Relaxed crystal structures

DyIr3Si2 (Imma), relaxed in r2SCAN:
{"group": "Imma", "cell": {"a": 7.166, "b": 9.622, "c": 5.542}, "sites": [["Dy", "4e", 0, 0.25, 0.7899], ["Ir", "4c", 0.25, 0.25, 0.25], ["Ir", "8f", 0.217, 0, 0], ["Si", "8h", 0, 0.0788, 0.3037]]}

DyCo2SiB (P4/mmm), relaxed in r2SCAN:
{"group": "P4/mmm", "cell": {"a": 3.7, "c": 9.54}, "sites": [["Dy", "1a", 0, 0, 0], ["Dy", "1d", 0.5, 0.5, 0.5], ["Co", "4i", 0, 0.5, 0.2633], ["Si", "2h", 0.5, 0.5, 0.1333], ["B", "2g", 0, 0, 0.3459]]}

DyCo2Si2 (I4/mmm), relaxed in r2SCAN:
{"group": "I4/mmm", "cell": {"a": 3.845, "c": 9.709}, "sites": [["Dy", "2a", 0, 0, 0], ["Co", "4d", 0, 0.5, 0.25], ["Si", "4e", 0, 0, 0.3708]]}

DyScRu4Si2C2 (Amm2), relaxed in r2SCAN:
{"group": "Amm2", "cell": {"a": 7.047, "b": 3.719, "c": 11.069}, "sites": [["Dy", "2a", 0, 0, 0.548], ["Sc", "2b", 0.5, 0, 0.4572], ["Ru", "4c", 0.197, 0, 0.8389], ["Ru", "4c", 0.3079, 0, 0.1651], ["Si", "2a", 0, 0, 0.2706], ["Si", "2b", 0.5, 0, 0.735], ["C", "4c", 0.259, 0, 0.001]]}

DyFeRuSiC (Amm2), relaxed in r2SCAN:
{"group": "Amm2", "cell": {"a": 7.052, "b": 3.739, "c": 10.801}, "sites": [["Dy", "2a", 0, 0, 0.548], ["Dy", "2b", 0.5, 0, 0.4594], ["Fe", "4c", 0.1851, 0, 0.842], ["Ru", "4c", 0.3037, 0, 0.1739], ["Si", "2a", 0, 0, 0.2706], ["Si", "2b", 0.5, 0, 0.7376], ["C", "4c", 0.2502, 0, 1.0041]]}

DyScRu2Os2Si2C2 (Amm2), relaxed in r2SCAN:
{"group": "Amm2", "cell": {"a": 7.033, "b": 3.762, "c": 11.066}, "sites": [["Dy", "2a", 0, 0, 0.548], ["Sc", "2b", 0.5, 0, 0.455], ["Os", "4c", 0.1952, 0, 0.8377], ["Ru", "4c", 0.3083, 0, 0.1654], ["Si", "2a", 0, 0, 0.2698], ["Si", "2b", 0.5, 0, 0.7335], ["C", "4c", 0.2592, 0, 0.0004]]}

DyScRu4Si2C2 (Amm2), relaxed in PBEsol:
{"group": "Amm2", "cell": {"a": 7.02, "b": 3.69, "c": 11.027}, "sites": [["Dy", "2a", 0, 0, 0.548], ["Sc", "2b", 0.5, 0, 0.4568], ["Ru", "4c", 0.1964, 0, 0.8386], ["Ru", "4c", 0.3082, 0, 0.1654], ["Si", "2a", 0, 0, 0.2699], ["Si", "2b", 0.5, 0, 0.7358], ["C", "4c", 0.2593, 0, 0.001]]}

DyScRu4Si2C2 (Amm2), relaxed in r2SCAN:
{"group": "Amm2", "cell": {"a": 7.135, "b": 10.293, "c": 11.59}, "sites": [["Dy", "2a", 0, 0, 0], ["Dy", "4e", 0.5, 0.1695, 0.379], ["Sc", "2b", 0.5, 0, 0.9219], ["Sc", "4d", 0, 0.1682, 0.4546], ["Ru", "4c", 0.1929, 0, 0.2574], ["Ru", "4c", 0.2873, 0, 0.5735], ["Ru", "8f", 0.2054, 0.138, 0.787], ["Ru", "8f", 0.2993, 0.1949, 0.0997], ["Si", "2a", 0, 0, 0.6707], ["Si", "2b", 0.5, 0, 0.1607], ["Si", "4d", 0, 0.1915, 0.2006], ["Si", "4e", 0.5, 0.1377, 0.6843], ["C", "4c", 0.2417, 0, 0.4127], ["C", "8f", 0.2488, 0.1675, 0.9435]]}
